Relaxed surfaces of Cu2Te2SbAs (Pmn21)

Miller indices refer to the conventional cell with roughly a = 4.3 Å, b = 12.6 Å, c = 5.8 Å. A slab's termination, or an adsorbate's site, needn't be the most stable one. Unless it was free, the lattice is the bulk crystal's, which may come from another functional.

A (010) slab (2 As, 4 Cu, 2 Sb and 4 Te atoms), relaxed in r2SCAN:
12
Lattice="4.2722 0 0 0 5.912 0 0 0 24.9264" pbc="T T F"
Te 2.136 0.842 7.058
Cu 0 5.615 7.715
As 0 3.745 9.09
Sb 2.136 2.099 9.531
Te 0 5.007 11.415
Cu 2.136 0.477 11.495
Cu 0 3.433 13.431
Te 2.136 2.051 13.511
Sb 0 5.055 15.395
As 2.136 0.789 15.836
Cu 2.136 2.659 17.211
Te 0 3.798 17.868

A (010) slab with H added as an adsorbate (4 As, 8 Cu, 1 H, 4 Sb and 8 Te atoms), relaxed in r2SCAN with the first 12 atoms held:
25
Lattice="4.2722 5.912 0 -4.2722 5.912 0 0 0 24.9264" pbc="T T F"
Te -2.136 6.754 5.808
Te 2.136 6.754 5.808
Cu 0 5.615 6.465
Cu 0 11.527 6.465
As 0 3.745 7.84
As 0 9.657 7.84
Sb -2.136 8.011 8.281
Sb 2.136 8.011 8.281
Te 0 5.007 10.165
Cu -2.136 6.389 10.245
Cu 2.136 6.389 10.245
Te 0 10.919 10.165
Cu -0.009 3.343 12.099
Cu 0.009 9.255 12.099
Te 2.136 7.867 12.304
Te -2.136 7.955 12.303
Sb -0.036 4.855 14.179
Sb 0.036 10.767 14.179
As 2.136 6.489 14.579
Cu -2.136 8.419 14.992
As -2.136 6.159 15.232
Cu 2.136 8.379 15.919
Te 0.154 3.31 16.459
Te -0.154 9.222 16.459
H -2.136 5.535 16.626

A (010) slab with H added as an adsorbate (4 As, 8 Cu, 1 H, 4 Sb and 8 Te atoms), relaxed in r2SCAN with the first 12 atoms held:
25
Lattice="4.2722 5.912 0 -4.2722 5.912 0 0 0 24.9264" pbc="T T F"
Te -2.136 6.754 5.808
Te 2.136 6.754 5.808
Cu 0 5.615 6.465
Cu 0 11.527 6.465
As 0 3.745 7.84
As 0 9.657 7.84
Sb -2.136 8.011 8.281
Sb 2.136 8.011 8.281
Te 0 5.007 10.165
Cu -2.136 6.389 10.245
Cu 2.136 6.389 10.245
Te 0 10.919 10.165
Cu 0 3.359 12.133
Te -2.094 7.984 12.221
Te 2.094 7.984 12.221
Cu 0 9.482 12.303
Sb 0 5.042 14.054
As -2.205 6.632 14.512
As 2.205 6.632 14.512
Sb 0 10.809 14.467
Cu -2.081 8.303 16.161
Cu 2.081 8.303 16.161
Te 0 3.622 16.442
Te 0 8.249 17.584
H 0 6.598 17.851

A (010) slab with H added as an adsorbate (4 As, 8 Cu, 1 H, 4 Sb and 8 Te atoms), relaxed in r2SCAN with the first 12 atoms held:
25
Lattice="4.2722 5.912 0 -4.2722 5.912 0 0 0 24.9264" pbc="T T F"
Te -2.136 6.754 5.808
Te 2.136 6.754 5.808
Cu 0 5.615 6.465
Cu 0 11.527 6.465
As 0 3.745 7.84
As 0 9.657 7.84
Sb -2.136 8.011 8.281
Sb 2.136 8.011 8.281
Te 0 5.007 10.165
Cu -2.136 6.389 10.245
Cu 2.136 6.389 10.245
Te 0 10.919 10.165
Cu 0.009 9.278 12.118
Te 2.189 7.939 12.215
Cu -0.006 3.535 12.269
Te -2.166 7.991 12.27
Sb 0.138 5.249 14.208
Sb 0.437 10.72 14.277
H -2.242 3.872 14.423
As -2.04 6.845 14.643
As 2.262 6.813 14.576
Cu 2.084 8.811 15.805
Cu -2.187 8.704 16.039
Te -0.038 3.962 16.668
Te -0.061 9.755 16.85

A (010) slab (4 As, 8 Cu, 4 Sb and 8 Te atoms), relaxed in r2SCAN with the first 12 atoms held:
24
Lattice="4.2722 5.912 0 -4.2722 5.912 0 0 0 24.9264" pbc="T T F"
Te -2.136 6.754 5.808
Te 2.136 6.754 5.808
Cu 0 5.615 6.465
Cu 0 11.527 6.465
As 0 3.745 7.84
As 0 9.657 7.84
Sb -2.136 8.011 8.281
Sb 2.136 8.011 8.281
Te 0 5.007 10.165
Cu -2.136 6.389 10.245
Cu 2.136 6.389 10.245
Te 0 10.919 10.165
Cu -0.001 3.431 12.179
Cu 0.001 9.343 12.179
Te -2.136 7.96 12.261
Te 2.136 7.958 12.261
Sb 0.001 5.042 14.151
Sb -0.001 10.954 14.151
As -2.136 6.688 14.581
As 2.136 6.689 14.583
Cu -2.136 8.553 15.966
Cu 2.136 8.553 15.967
Te 0 3.783 16.621
Te 0 9.695 16.621
